Relaxed structures from a DFT study of interstitial H near the interface of Si3N4 on the polar faces of GaN

They can include metastable forms and reference structures, such as a clean host or a free molecule. Learned potentials proposed many of the starting structures, and made any amorphous part.

A periodic cell (Ga75H22N146Si50, charge -1), relaxed in r2SCAN:
293
Lattice="11.4786 0 0 -0.4415 11.4701 0 -0.2932 -0.2245 23.9293" pbc="T T T"
H 7.243 10.209 0.014
N 10.147 1.157 0.504
N 9.158 4.317 0.711
N 4.301 11.02 0.722
N 6.981 1.902 0.81
N 3.839 2.659 0.812
N 6.129 4.926 0.784
N -0.043 6.457 0.759
N 10.52 9.543 0.826
N 1.673 0.349 0.853
N 0.75 3.46 0.871
N 3.031 5.711 0.905
N 5.248 8.013 0.89
N 2.133 8.764 0.867
N 8.289 7.288 0.958
N 7.405 10.33 1.005
Ga 8.728 2.426 1.263
Ga 9.224 10.891 1.329
Ga 6.514 0.2 1.424
Ga 3.371 0.837 1.407
Ga 0.398 1.596 1.38
Ga 5.678 3.11 1.403
Ga 4.73 6.199 1.419
Ga 1.737 6.949 1.411
Ga 10.124 7.749 1.414
Ga 3.879 9.273 1.445
Ga 0.83 10.093 1.387
Ga 2.563 4.007 1.462
Ga 10.923 4.744 1.491
Ga 7.846 5.49 1.485
Ga 6.98 8.547 1.559
N 8.781 2.445 3.291
N 9.206 10.877 3.314
N 6.522 0.138 3.389
N 3.47 0.892 3.38
N 0.349 1.674 3.362
N 5.645 3.208 3.37
N 2.56 3.937 3.418
N 10.95 4.742 3.411
N 7.867 5.492 3.408
N 4.806 6.263 3.394
N 1.681 7.022 3.404
N 10.086 7.789 3.37
N 3.897 9.311 3.388
N 0.802 10.064 3.378
N 6.988 8.556 3.468
Ga 1.682 0.389 3.977
Ga 10.08 1.178 3.995
Ga 6.999 1.938 3.95
Ga 3.893 2.674 4.019
Ga 0.799 3.439 4.019
Ga 9.192 4.201 4.014
Ga 6.091 4.976 4.023
Ga 3.016 5.743 3.986
Ga -0.067 6.531 4.035
Ga 8.332 7.282 4.035
Ga 5.21 8.036 4.047
Ga 2.115 8.805 4.015
Ga 10.521 9.593 3.989
Ga 7.442 10.373 4.001
Ga 4.332 11.1 4.034
N 6.998 1.947 5.931
N 1.688 0.417 5.959
N 10.086 1.185 5.965
N 3.9 2.701 5.977
N 0.809 3.467 5.976
N 9.202 4.234 5.965
N 6.108 4.993 5.969
N 3.021 5.759 5.958
N -0.075 6.54 5.986
N 8.33 7.306 5.977
N 5.218 8.058 5.988
N 2.128 8.836 5.973
N 10.522 9.611 5.952
N 7.445 10.376 5.959
N 4.338 11.12 5.988
Ga 6.551 0.172 6.591
Ga 3.444 0.927 6.612
Ga 0.377 1.689 6.62
Ga 8.753 2.451 6.589
Ga 5.668 3.206 6.589
Ga 2.577 3.982 6.603
Ga 10.976 4.746 6.597
Ga 7.872 5.517 6.574
Ga 4.779 6.264 6.598
Ga 1.71 7.045 6.586
Ga 10.096 7.84 6.601
Ga 6.993 8.591 6.575
Ga 3.89 9.336 6.604
Ga 0.807 10.114 6.612
Ga 9.207 10.874 6.608
N 8.755 2.477 8.543
N 5.667 3.221 8.546
N 7.874 5.548 8.513
N 4.791 6.27 8.549
N 1.722 7.066 8.532
N 6.994 8.611 8.521
N 3.898 9.338 8.547
N 6.546 0.178 8.559
N 3.448 0.948 8.569
N 0.388 1.707 8.594
N 2.582 3.998 8.565
N 10.994 4.768 8.551
N 10.107 7.884 8.552
N 0.818 10.128 8.585
N 9.209 10.89 8.57
Ga 9.204 4.284 9.122
Ga -0.051 6.584 9.128
Ga 8.333 7.34 9.119
Ga 5.237 8.063 9.139
Ga 10.086 1.21 9.186
Ga 6.99 1.964 9.186
Ga 3.901 2.73 9.216
Ga 0.837 3.493 9.238
Ga 6.124 5.001 9.164
Ga 3.018 5.782 9.197
Ga 2.138 8.84 9.203
Ga 7.44 10.381 9.185
Ga 4.318 11.125 9.167
Ga 1.708 0.426 9.267
Ga 10.545 9.663 9.269
N 9.204 4.346 11.044
N -0.049 6.637 11.047
N 8.349 7.381 11.035
N 10.066 1.246 11.122
N 6.142 4.987 11.121
N 3.018 5.802 11.145
N 5.258 8.041 11.078
N 4.281 11.095 11.103
N 1.72 0.433 11.241
N 6.995 1.968 11.157
N 3.905 2.753 11.171
N 0.838 3.525 11.238
N 2.159 8.832 11.156
N 7.43 10.396 11.157
N 10.557 9.744 11.297
Ga 10.971 4.869 11.637
Ga 6.476 0.164 11.704
Ga 8.78 2.57 11.684
Ga 7.878 5.627 11.708
Ga 4.803 6.256 11.726
Ga 10.101 7.9 11.717
Ga 7.006 8.589 11.708
Ga 3.943 9.286 11.728
Ga 0.354 1.709 11.838
Ga 5.669 3.223 11.785
Ga 1.686 7.056 11.797
Ga 3.488 0.961 11.862
Ga 2.618 4.052 11.917
Ga 9.134 11.005 11.855
Ga 0.934 10.111 11.965
H 3.73 1.123 13.434
H 0.201 1.51 13.372
N 6.105 0.035 13.537
N 8.964 2.976 13.528
N 10.809 5.225 13.56
N 8.094 5.795 13.621
N 5.024 6.128 13.632
N 10.016 7.84 13.616
N 7.004 8.297 13.609
N 1.421 7.176 13.717
N 4.089 8.718 13.724
N 2.973 4.297 13.785
N 9.047 0.022 13.894
N 5.589 3.169 13.889
N 1.582 9.881 13.881
H -0.005 4.556 13.99
H 6.564 3.419 14.094
Si 9.168 4.596 14.061
Si 8.429 7.43 14.149
H 4.299 9.662 14.087
Si -0.195 6.855 14.243
Si 5.517 7.634 14.215
H 0.446 2.684 14.419
Si 4.561 4.678 14.395
Si 2.394 8.409 14.425
H 9.345 11.002 14.46
Si 5.621 1.37 14.584
Si 6.987 11.208 14.573
Si 8.857 1.738 14.685
N 0.546 3.437 15.104
Si 0.899 10.71 15.144
Si 2.178 3.917 15.234
N 7.282 1.399 15.256
N 1.527 0.91 15.444
N 10.685 10.694 15.616
N 9.209 4.348 15.726
N 3.385 2.793 15.846
N 4.689 0.526 15.905
N 10.102 1.856 15.882
N 5.728 7.674 15.949
N 8.516 7.85 15.86
N 6.656 10.208 15.885
N -0.362 6.771 15.981
Si 10.614 3.469 16.145
N 4.7 4.896 16.149
N 2.825 8.171 16.112
Si -0.085 0.848 16.265
Si 3.003 1.245 16.31
H 9.053 5.138 16.338
N 1.957 5.275 16.33
Si 7.11 8.634 16.433
N 1.339 10.182 16.752
Si 9.875 7.583 16.9
Si 4.367 8.017 16.857
Si 5.382 10.958 16.878
H 6.425 2.169 17.03
Si 4.494 3.379 17.042
Si 0.497 5.692 17.099
Si 3.397 5.405 17.218
Si -0.31 10.236 17.238
Si 2.608 9.425 17.432
N 4.347 9.675 17.434
N 11.086 4.174 17.592
N 5.697 2.411 17.706
H 6.949 6.178 17.835
N 2.559 1.479 17.942
N 10.465 8.896 17.908
N -0.105 0.333 17.951
N 6.973 0.208 18.134
N 9.549 6.441 18.117
N 7.274 8.884 18.115
N 3.443 4.053 18.239
N 3.793 6.826 18.163
H 2.017 0.731 18.354
N 0.798 6.626 18.541
H 8.694 2.022 18.836
Si 8.058 6.014 18.801
Si 7.549 10.478 18.844
Si 10.035 3.833 19.043
Si 5.982 1.325 19.106
Si 2.442 2.872 19.051
N 2.225 9.01 19.07
N 9.641 2.161 19.17
Si 2.244 7.298 19.173
N 8.313 4.395 19.269
Si 10.756 6.473 19.421
Si 10.524 0.719 19.472
N 9.154 10.669 19.477
Si 10.268 9.257 19.633
Si 6.779 8.262 19.678
N 5.03 0.035 19.881
N 0.872 2.606 19.873
Si 4.556 6.483 19.974
N 10.83 4.914 20.084
N 5.174 8.077 20.12
N 3.625 2.42 20.219
N 5.48 4.996 20.178
N 7.658 6.922 20.227
N 6.306 2.542 20.324
N 6.795 9.903 20.275
Si 7.107 4.058 20.427
N 10.102 7.728 20.361
N 2.212 0.241 20.525
N 2.962 6.588 20.527
N 0.129 9.814 20.543
Si 1.844 9.999 20.506
Si 0.984 4.384 20.581
Si 3.796 0.806 20.748
Si 4.81 3.46 20.72
Si 4.925 9.828 20.726
Si 1.104 1.419 21.109
H -0.253 10.544 21.159
N 10.997 0.748 21.297
H 2.538 6.649 21.452
Si 8.844 7.37 21.5
N 3.282 9.816 21.557
Si 7.355 10.131 21.91
H 0.242 8.309 22.001
N 8.363 0.31 22.182
N 7.369 4.264 22.168
N 0.715 7.479 22.327
N 8.302 8.776 22.278
N 4.124 0.918 22.437
N 4.518 3.662 22.41
N 0.659 4.769 22.369
N 5.617 10.166 22.355
H 7.552 0.824 22.541
N 1.685 2.262 22.524
N 9.52 5.995 22.454
Si 9.817 1.19 22.564
N 10.098 2.95 22.559
H 5.547 6.098 22.609
Si 8.976 4.344 22.856
Si -0.192 6.208 22.853
Si 4.098 10.788 22.888
Si 3.431 2.381 23.005
Si 5.812 4.681 22.967
Si 0.362 3.291 23.065
H 10.172 9.271 23.733
H 5.001 7.826 23.8
H 1.731 8.39 23.767
H 7.985 7.163 23.871

A periodic cell (Ga75H22N146Si50, net moment 1 μB), relaxed in HSE06:
293
Lattice="11.4786 0 0 -0.4415 11.4701 0 -0.2932 -0.2245 23.9293" pbc="T T T"
H 7.245 10.205 0.013
N 10.165 1.159 0.474
N 9.164 4.324 0.709
N 4.307 11.018 0.725
N 6.989 1.902 0.818
N 3.848 2.663 0.823
N 6.135 4.928 0.776
N -0.042 6.471 0.766
N 10.527 9.545 0.834
N 1.682 0.352 0.868
N 0.754 3.466 0.889
N 3.033 5.711 0.913
N 5.254 8.013 0.899
N 2.138 8.766 0.874
N 8.295 7.294 0.965
N 7.412 10.331 1
Ga 8.734 2.428 1.262
Ga 9.229 10.893 1.326
Ga 6.524 0.2 1.433
Ga 3.378 0.837 1.422
Ga 0.404 1.593 1.392
Ga 5.691 3.113 1.413
Ga 4.734 6.2 1.428
Ga 1.746 6.952 1.427
Ga 10.122 7.76 1.438
Ga 0.835 10.097 1.404
Ga 2.575 4.01 1.484
Ga 10.924 4.754 1.503
Ga 7.848 5.497 1.489
Ga 3.886 9.272 1.458
Ga 6.984 8.55 1.569
N 8.789 2.447 3.287
N 9.21 10.881 3.31
N 6.527 0.138 3.393
N 3.476 0.893 3.387
N 0.351 1.675 3.366
N 5.65 3.209 3.374
N 2.565 3.938 3.429
N 10.952 4.747 3.415
N 7.87 5.493 3.408
N 4.809 6.262 3.398
N 1.684 7.023 3.411
N 10.089 7.792 3.383
N 3.9 9.312 3.395
N 0.806 10.065 3.386
N 6.992 8.558 3.474
Ga 1.686 0.391 3.985
Ga 10.083 1.179 4.001
Ga 7.004 1.938 3.954
Ga 3.9 2.674 4.028
Ga 0.801 3.44 4.028
Ga 9.194 4.203 4.019
Ga 6.094 4.977 4.031
Ga 3.02 5.744 3.998
Ga -0.063 6.534 4.048
Ga 8.334 7.282 4.045
Ga 2.118 8.806 4.027
Ga 10.523 9.598 3.999
Ga 7.447 10.374 4.008
Ga 4.338 11.1 4.043
Ga 5.214 8.036 4.055
N 7.001 1.946 5.933
N 1.69 0.417 5.964
N 10.087 1.184 5.968
N 3.902 2.7 5.982
N 0.81 3.466 5.98
N 9.203 4.234 5.967
N 6.109 4.993 5.974
N 3.022 5.76 5.965
N -0.073 6.539 5.994
N 8.331 7.305 5.983
N 5.22 8.057 5.993
N 2.13 8.835 5.98
N 10.523 9.611 5.957
N 7.447 10.375 5.963
N 4.34 11.119 5.994
Ga 6.554 0.171 6.594
Ga 3.446 0.925 6.616
Ga 0.378 1.688 6.624
Ga 8.755 2.45 6.592
Ga 5.67 3.205 6.593
Ga 2.579 3.981 6.607
Ga 10.976 4.745 6.602
Ga 7.874 5.515 6.58
Ga 4.78 6.263 6.604
Ga 1.711 7.045 6.594
Ga 10.096 7.84 6.607
Ga 6.993 8.59 6.58
Ga 3.892 9.334 6.61
Ga 0.809 10.114 6.617
Ga 9.208 10.874 6.613
N 8.755 2.475 8.545
N 5.667 3.218 8.549
N 7.874 5.545 8.518
N 1.72 7.063 8.539
N 6.993 8.608 8.526
N 6.547 0.175 8.562
N 3.448 0.945 8.574
N 0.388 1.705 8.597
N 2.581 3.995 8.568
N 10.992 4.766 8.555
N 4.789 6.268 8.553
N 10.105 7.881 8.557
N 3.897 9.334 8.552
N 0.817 10.126 8.59
N 9.209 10.888 8.574
Ga 9.203 4.281 9.125
Ga -0.053 6.581 9.13
Ga 8.331 7.338 9.121
Ga 5.235 8.059 9.142
Ga 10.085 1.208 9.185
Ga 6.99 1.961 9.186
Ga 3.9 2.727 9.214
Ga 0.835 3.491 9.236
Ga 6.123 4.998 9.165
Ga 3.017 5.779 9.199
Ga 2.136 8.837 9.205
Ga 7.439 10.377 9.186
Ga 4.319 11.121 9.167
Ga 1.708 0.424 9.268
Ga 10.544 9.659 9.269
N 9.201 4.34 11.049
N 8.343 7.377 11.039
N 10.064 1.242 11.123
N 6.139 4.982 11.122
N 3.014 5.799 11.149
N -0.055 6.633 11.052
N 5.253 8.035 11.084
N 4.282 11.087 11.106
N 1.721 0.429 11.245
N 6.993 1.964 11.158
N 3.903 2.749 11.172
N 0.835 3.523 11.236
N 2.154 8.828 11.161
N 7.428 10.389 11.16
N 10.554 9.739 11.299
Ga 10.967 4.864 11.634
Ga 6.476 0.158 11.699
Ga 8.778 2.563 11.683
Ga 7.875 5.622 11.705
Ga 4.801 6.247 11.725
Ga 10.095 7.896 11.716
Ga 7.001 8.583 11.71
Ga 3.938 9.278 11.724
Ga 0.353 1.707 11.831
Ga 5.667 3.218 11.777
Ga 1.681 7.052 11.796
Ga 9.133 11 11.843
Ga 3.491 0.955 11.853
Ga 2.614 4.047 11.91
Ga 0.929 10.107 11.959
H 3.747 1.123 13.437
H 0.199 1.51 13.373
N 6.11 0.037 13.535
N 8.959 2.968 13.532
N 10.804 5.218 13.563
N 8.088 5.787 13.619
N 5.016 6.109 13.637
N 10.003 7.831 13.616
N 6.99 8.284 13.614
N 1.408 7.171 13.72
N 4.075 8.701 13.73
N 2.963 4.283 13.789
N 9.041 0.024 13.905
N 5.579 3.159 13.899
N 1.567 9.871 13.893
H -0.013 4.552 13.989
H 6.551 3.415 14.105
Si 9.164 4.59 14.052
Si 8.417 7.418 14.145
H 4.291 9.642 14.092
Si -0.208 6.851 14.236
Si 5.504 7.618 14.211
H 0.437 2.674 14.425
Si 4.547 4.662 14.394
Si 2.381 8.401 14.425
H 9.334 11.004 14.466
Si 5.625 1.368 14.571
Si 6.981 11.207 14.576
Si 8.851 1.733 14.687
N 0.54 3.421 15.115
Si 2.166 3.912 15.235
Si 0.89 10.698 15.154
N 7.275 1.392 15.265
N 1.524 0.9 15.443
N 10.683 10.698 15.641
N 9.201 4.345 15.719
N 4.688 0.527 15.891
N 10.095 1.853 15.892
N 3.368 2.791 15.863
N 5.713 7.66 15.948
N 8.503 7.85 15.858
N 6.642 10.201 15.885
N -0.375 6.777 15.979
Si 10.602 3.47 16.135
N 2.81 8.158 16.122
N 4.674 4.89 16.157
Si -0.084 0.852 16.264
Si 3.021 1.221 16.269
H 9.053 5.142 16.32
N 1.934 5.266 16.334
Si 7.091 8.625 16.423
N 1.337 10.186 16.768
Si 9.864 7.596 16.889
Si 4.357 8.011 16.852
Si 5.371 10.954 16.867
H 6.395 2.152 17.033
Si 4.486 3.38 17.039
Si 0.471 5.698 17.09
Si 3.37 5.399 17.213
Si -0.307 10.244 17.255
Si 2.601 9.408 17.433
N 4.333 9.669 17.428
N 11.059 4.189 17.585
N 5.673 2.401 17.713
H 6.928 6.209 17.833
N 2.594 1.394 17.919
N 10.461 8.9 17.913
N -0.096 0.35 17.972
N 6.951 0.203 18.127
N 9.538 6.455 18.11
N 7.245 8.87 18.113
N 3.783 6.811 18.165
H 2.052 0.645 18.324
N 3.414 4.046 18.25
N 0.789 6.605 18.547
H 8.744 2.04 18.685
Si 8.043 6.033 18.788
Si 7.509 10.46 18.831
Si 2.568 2.75 18.982
Si 9.99 3.863 18.994
Si 5.974 1.322 19.111
N 9.645 2.178 19.131
N 2.217 8.997 19.082
N 8.291 4.405 19.225
Si 2.239 7.284 19.172
Si 10.455 0.693 19.44
Si 10.734 6.501 19.404
N 9.118 10.66 19.461
Si 10.254 9.266 19.629
Si 6.758 8.248 19.681
N 5.045 0.017 19.889
N 1.105 2.867 19.94
Si 4.555 6.458 19.961
N 10.756 4.934 20.081
N 5.153 8.058 20.134
N 3.72 2.374 20.178
N 5.49 4.975 20.17
N 7.656 6.918 20.228
N 6.358 2.532 20.326
N 6.779 9.887 20.273
Si 7.123 4.065 20.416
N 10.094 7.745 20.361
N 2.204 0.289 20.493
N 2.946 6.501 20.505
N 0.112 9.855 20.53
Si 1.828 10.029 20.489
Si 4.867 3.425 20.731
Si 0.835 4.487 20.676
Si 4.923 9.832 20.724
Si 3.815 0.769 20.768
Si 1.145 1.513 21.084
H -0.251 10.624 21.103
N 11.019 0.852 21.187
H 2.55 6.636 21.436
Si 8.837 7.375 21.499
N 3.269 9.867 21.54
Si 7.354 10.128 21.902
H 0.251 8.296 21.975
N 8.396 0.304 22.152
N 7.381 4.276 22.157
N 0.717 7.456 22.282
N 8.295 8.776 22.271
N 5.613 10.17 22.348
N 4.118 0.92 22.449
N 4.529 3.647 22.403
N 0.637 4.775 22.401
H 7.59 0.829 22.504
Si 9.833 1.212 22.538
N 1.69 2.275 22.543
N 9.52 6.008 22.463
N 10.112 2.965 22.557
H 5.536 6.09 22.593
Si 8.977 4.357 22.866
Si -0.21 6.237 22.883
Si 4.104 10.795 22.9
Si 3.444 2.383 23.025
Si 5.819 4.681 22.963
Si 0.361 3.283 23.102
H 10.183 9.268 23.744
H 5.008 7.825 23.811
H 1.751 8.406 23.78
H 7.997 7.174 23.88

A periodic cell (Ga75H22N146Si50, charge -1), relaxed in HSE06:
293
Lattice="11.4786 0 0 -0.4415 11.4701 0 -0.2932 -0.2245 23.9293" pbc="T T T"
H 7.25 10.207 0.032
N 10.139 1.203 0.453
N 9.124 4.339 0.728
N 4.255 11.052 0.74
N 6.949 1.928 0.836
N 3.815 2.698 0.833
N 6.094 4.958 0.768
N 1.649 0.386 0.869
N 0.725 3.531 0.872
N 2.997 5.751 0.941
N -0.123 6.489 0.88
N 5.215 8.05 0.907
N 2.097 8.79 0.879
N 10.485 9.571 0.852
N 8.25 7.322 0.994
N 7.38 10.364 1.02
Ga 8.698 2.444 1.255
Ga 9.195 10.941 1.324
Ga 6.483 0.226 1.427
Ga 3.345 0.876 1.429
Ga 0.375 1.648 1.355
Ga 5.657 3.148 1.412
Ga 4.709 6.23 1.425
Ga 0.788 10.142 1.414
Ga 2.541 4.042 1.49
Ga 7.803 5.518 1.49
Ga 1.707 6.971 1.468
Ga 10.05 7.809 1.505
Ga 3.861 9.31 1.483
Ga 10.869 4.742 1.55
Ga 6.945 8.584 1.584
N 0.326 1.705 3.35
N 8.761 2.466 3.288
N 9.184 10.909 3.315
N 6.495 0.158 3.394
N 3.446 0.918 3.394
N 5.622 3.234 3.379
N 2.536 3.963 3.436
N 10.92 4.761 3.45
N 7.841 5.514 3.414
N 4.783 6.287 3.402
N 1.651 7.053 3.429
N 10.053 7.822 3.429
N 3.868 9.335 3.411
N 0.776 10.089 3.389
N 6.959 8.583 3.489
Ga 1.656 0.421 3.984
Ga 10.061 1.207 4.002
Ga 6.976 1.958 3.951
Ga 3.874 2.698 4.033
Ga 0.777 3.457 4.042
Ga 9.156 4.218 4.034
Ga 6.066 4.998 4.036
Ga 2.997 5.767 4.005
Ga 2.088 8.836 4.046
Ga 10.493 9.631 4.019
Ga 7.42 10.401 4.014
Ga -0.097 6.553 4.068
Ga 8.293 7.301 4.065
Ga 5.186 8.057 4.067
Ga 4.31 11.127 4.051
N 6.982 1.959 5.931
N 1.667 0.432 5.963
N 10.069 1.2 5.968
N 3.881 2.714 5.984
N 0.79 3.478 5.989
N 9.179 4.245 5.976
N 6.088 5.007 5.976
N 3.001 5.775 5.968
N -0.094 6.553 6.006
N 8.307 7.318 5.997
N 5.198 8.072 6.001
N 2.107 8.852 5.989
N 10.503 9.63 5.969
N 7.429 10.392 5.967
N 4.319 11.133 5.997
Ga 6.534 0.185 6.601
Ga 3.425 0.938 6.623
Ga 0.359 1.699 6.636
Ga 8.734 2.46 6.6
Ga 5.652 3.216 6.596
Ga 2.56 3.994 6.614
Ga 10.954 4.755 6.612
Ga 7.852 5.526 6.59
Ga 4.761 6.276 6.611
Ga 1.691 7.059 6.604
Ga 10.075 7.856 6.619
Ga 6.973 8.607 6.59
Ga 3.872 9.35 6.62
Ga 0.788 10.131 6.632
Ga 9.188 10.892 6.624
N 8.743 2.478 8.548
N 5.656 3.22 8.545
N 7.862 5.548 8.518
N 1.707 7.071 8.541
N 6.982 8.616 8.529
N 6.534 0.179 8.562
N 3.434 0.946 8.574
N 0.375 1.707 8.602
N 2.568 3.999 8.567
N 10.979 4.769 8.558
N 4.779 6.273 8.554
N 10.093 7.889 8.562
N 3.883 9.342 8.555
N 0.804 10.131 8.595
N 9.197 10.895 8.579
Ga 9.19 4.284 9.136
Ga -0.066 6.585 9.138
Ga 8.318 7.34 9.125
Ga 5.224 8.067 9.147
Ga 10.073 1.212 9.2
Ga 6.979 1.963 9.194
Ga 3.89 2.729 9.215
Ga 0.824 3.494 9.244
Ga 6.114 4.999 9.17
Ga 3.005 5.785 9.2
Ga 2.124 8.844 9.22
Ga 7.428 10.385 9.198
Ga 4.308 11.126 9.181
Ga 1.697 0.425 9.283
Ga 10.533 9.667 9.287
N 8.339 7.367 11.032
N 10.059 1.237 11.132
N 9.194 4.336 11.053
N 6.139 4.973 11.116
N 3.008 5.797 11.136
N -0.06 6.627 11.051
N 5.252 8.038 11.076
N 4.28 11.083 11.113
N 1.714 0.418 11.249
N 6.992 1.954 11.155
N 3.901 2.739 11.16
N 0.83 3.516 11.233
N 2.15 8.826 11.166
N 7.427 10.39 11.163
N 10.55 9.739 11.307
Ga 10.961 4.858 11.644
Ga 6.473 0.153 11.721
Ga 8.773 2.56 11.695
Ga 7.87 5.619 11.726
Ga 4.797 6.247 11.709
Ga 10.087 7.891 11.717
Ga 7.005 8.58 11.708
Ga 3.936 9.273 11.743
Ga 0.351 1.7 11.84
Ga 5.664 3.205 11.779
Ga 1.677 7.047 11.803
Ga 3.484 0.95 11.863
Ga 2.615 4.041 11.902
Ga 9.128 10.997 11.871
Ga 0.93 10.097 11.995
H 3.71 1.097 13.436
H 0.207 1.486 13.378
N 8.962 2.958 13.537
N 6.121 0.029 13.556
N 10.807 5.204 13.561
N 8.1 5.781 13.636
N 5.034 6.109 13.597
N 10.004 7.829 13.603
N 7.014 8.283 13.594
N 1.409 7.153 13.713
N 4.085 8.689 13.717
N 2.993 4.263 13.754
N 9.052 0.006 13.917
N 5.606 3.132 13.861
N 1.582 9.838 13.917
H -0.004 4.544 13.994
H 6.578 3.383 14.068
Si 9.173 4.579 14.072
H 4.289 9.621 14.105
Si -0.214 6.846 14.23
Si 8.429 7.421 14.166
Si 5.527 7.614 14.189
Si 4.581 4.649 14.348
H 0.464 2.65 14.422
Si 2.401 8.36 14.447
H 9.346 10.986 14.477
Si 5.639 1.356 14.604
Si 6.991 11.193 14.607
Si 8.868 1.726 14.702
N 0.572 3.406 15.099
Si 2.207 3.896 15.215
Si 0.921 10.644 15.205
N 7.295 1.385 15.279
N 1.545 0.849 15.475
N 9.223 4.312 15.732
N 10.707 10.661 15.662
N 3.413 2.756 15.811
N 4.694 0.498 15.911
N 10.131 1.834 15.884
N -0.4 6.758 15.946
N 5.75 7.665 15.893
N 8.523 7.853 15.876
N 6.657 10.194 15.916
Si 10.643 3.452 16.146
N 4.738 4.851 16.069
N 2.854 8.099 16.119
Si -0.066 0.816 16.275
Si 3.031 1.217 16.292
N 1.992 5.255 16.285
H 9.066 5.095 16.351
Si 7.098 8.605 16.441
N 1.352 10.104 16.821
Si 9.876 7.569 16.932
Si 4.421 7.96 16.86
Si 5.347 10.906 16.899
Si 4.547 3.369 16.976
Si 0.515 5.701 17.03
H 6.45 2.109 17.067
Si 3.451 5.423 17.153
Si -0.296 10.214 17.284
N 4.327 9.616 17.45
Si 2.599 9.273 17.495
N -0.361 4.197 17.567
N 5.707 2.388 17.709
N 2.549 1.468 17.915
H 6.983 6.128 17.858
N -0.094 0.329 17.984
N 10.412 8.919 17.95
N 4.054 6.746 18.062
N 7.158 8.814 18.147
N 6.888 0.157 18.165
N 3.514 4.056 18.168
N 9.566 6.479 18.183
H 2.008 0.729 18.337
N 0.767 6.677 18.357
H 8.824 2.17 18.615
Si 8.085 6.039 18.843
Si 7.428 10.409 18.874
Si 2.655 2.841 18.967
Si 10.131 3.934 19.04
Si 5.915 1.306 19.136
N 9.716 2.238 19.092
N 2.218 8.942 19.175
N 8.407 4.434 19.333
Si 10.42 0.717 19.411
Si 10.841 6.631 19.517
Si 1.913 7.24 19.489
N 9.038 10.709 19.481
Si 6.593 8.162 19.704
Si 10.158 9.319 19.655
Si 4.424 6.281 19.797
N 4.992 -0.054 19.922
N 3.886 2.317 20.047
N 1.358 3.185 20.049
N 10.944 4.994 20.081
N 5.531 4.898 20.153
N 2.806 5.913 20.237
N 4.984 7.953 20.212
N 7.536 6.874 20.274
N 6.694 9.797 20.307
N 6.444 2.471 20.361
Si 7.16 4.043 20.41
N 9.871 7.852 20.377
N 2.153 0.379 20.487
Si 1.762 10.093 20.483
N 0.055 9.891 20.558
Si 4.944 3.376 20.737
N 0.722 6.987 20.696
Si 3.787 0.772 20.754
Si 1.107 5.061 20.753
Si 4.817 9.755 20.756
Si 1.156 1.716 21.03
N 11.028 0.98 21.133
H -0.282 10.687 21.108
Si 8.689 7.422 21.508
H 0.613 7.604 21.477
N 3.153 9.874 21.604
Si 7.265 10.125 21.922
N 8.386 0.31 22.128
N 7.35 4.25 22.182
H 7.572 0.895 22.337
N 4.054 0.948 22.449
N 4.52 3.635 22.393
N 8.155 8.766 22.388
N 5.527 10.176 22.371
Si 9.832 1.271 22.484
N 0.683 5.014 22.498
N 9.423 6.027 22.495
N 1.67 2.386 22.559
N 10.123 3.05 22.554
H 5.512 6.107 22.57
Si 8.922 4.359 22.877
Si 5.79 4.701 22.935
H -0.05 7.676 22.866
Si 4.03 10.824 22.905
Si 3.414 2.421 23.03
Si -0.42 6.258 23.045
Si 0.369 3.432 23.068
H 4.978 7.873 23.819
H 1.849 8.564 23.791
H 10.111 9.28 23.764
H 7.958 7.243 23.912
